Relaxed point defects in NdC2O6 (C2/c)

Each is one defect in a periodic cell, named by the atoms that it adds and removes. Nearby atoms may have rearranged, and its site needn't be the most stable one. Unless it was free, the lattice is the bulk crystal's, which may come from another functional.

One O vacancy (C16Nd8O47, net moment 6 μB), relaxed in r2SCAN:
71
Lattice="-3.9734 7.616 5.448 7.9468 0 -10.896 -10.2769 0 -0.0781" pbc="T T T"
Nd 6.71 1.266 -9.65
O 5.181 2.69 -8.544
O -0.702 0.604 -8.326
O 2.059 1.437 -7.932
C -2.479 4.698 -7.566
C 2.738 0.464 -7.498
O -3.544 0.487 -7.388
O 1.446 4.442 -7.12
O -1.678 4.213 -6.875
Nd 0.111 2.327 -6.822
O 3.586 0.625 -6.559
C -2.844 0.383 -6.318
C 2.244 4.27 -6.128
O -2.019 1.286 -6.005
O 3.026 5.167 -5.718
O -4.231 4.392 -5.614
O -3.113 6.805 -5.645
O 0.984 0.57 -5.489
O 2.168 3.121 -5.55
O -5.271 2.474 -5.203
O -0.36 6.277 -5.138
C -4.436 3.355 -4.875
C 0.478 7.129 -4.766
O -0.537 3.302 -4.612
O -5.726 7.155 -4.484
Nd -7.27 1.417 -4.147
Nd -2.169 5.195 -4.007
O -3.734 3.231 -3.812
O 1.189 6.993 -3.694
C 0.152 3.365 -3.52
C -4.894 7.15 -3.516
O 0.979 2.485 -3.185
O -4.297 6.093 -3.17
O -5.069 0.642 -2.904
O -0.094 4.382 -2.761
O -6.329 3.102 -2.7
O -1.354 6.916 -2.558
O -2.158 1.409 -2.396
O -7.414 5.01 -2.386
C -1.367 0.497 -2.042
C -6.568 4.16 -2.01
O -7.695 0.584 -1.762
O -2.725 4.451 -1.699
Nd -4.224 2.357 -1.393
Nd 0.96 6.092 -1.346
O -0.571 0.634 -1.032
O -5.861 4.311 -0.95
C -6.927 0.341 -0.761
C -1.883 4.26 -0.755
O -6.104 1.187 -0.335
O -1.133 5.183 -0.338
O -1.864 3.099 -0.233
O -7.032 6.975 -0.136
O -3.253 0.584 -0.009
O -8.652 4.294 0.06
O -4.138 6.328 0.332
C -3.284 7.168 0.698
O -9.702 7.001 0.888
O -4.424 3.265 0.962
C -8.714 3.502 1.05
O -9.796 2.903 1.383
Nd -6.073 5.219 1.357
O -7.671 3.329 1.772
O -2.625 7.068 1.793
C -8.927 7.155 1.901
C -3.678 3.476 1.986
O -8.151 6.239 2.282
O -3.929 4.553 2.652
O -11.226 5.21 2.677
O -5.255 7.011 2.77
Nd -3.087 6.26 4.111
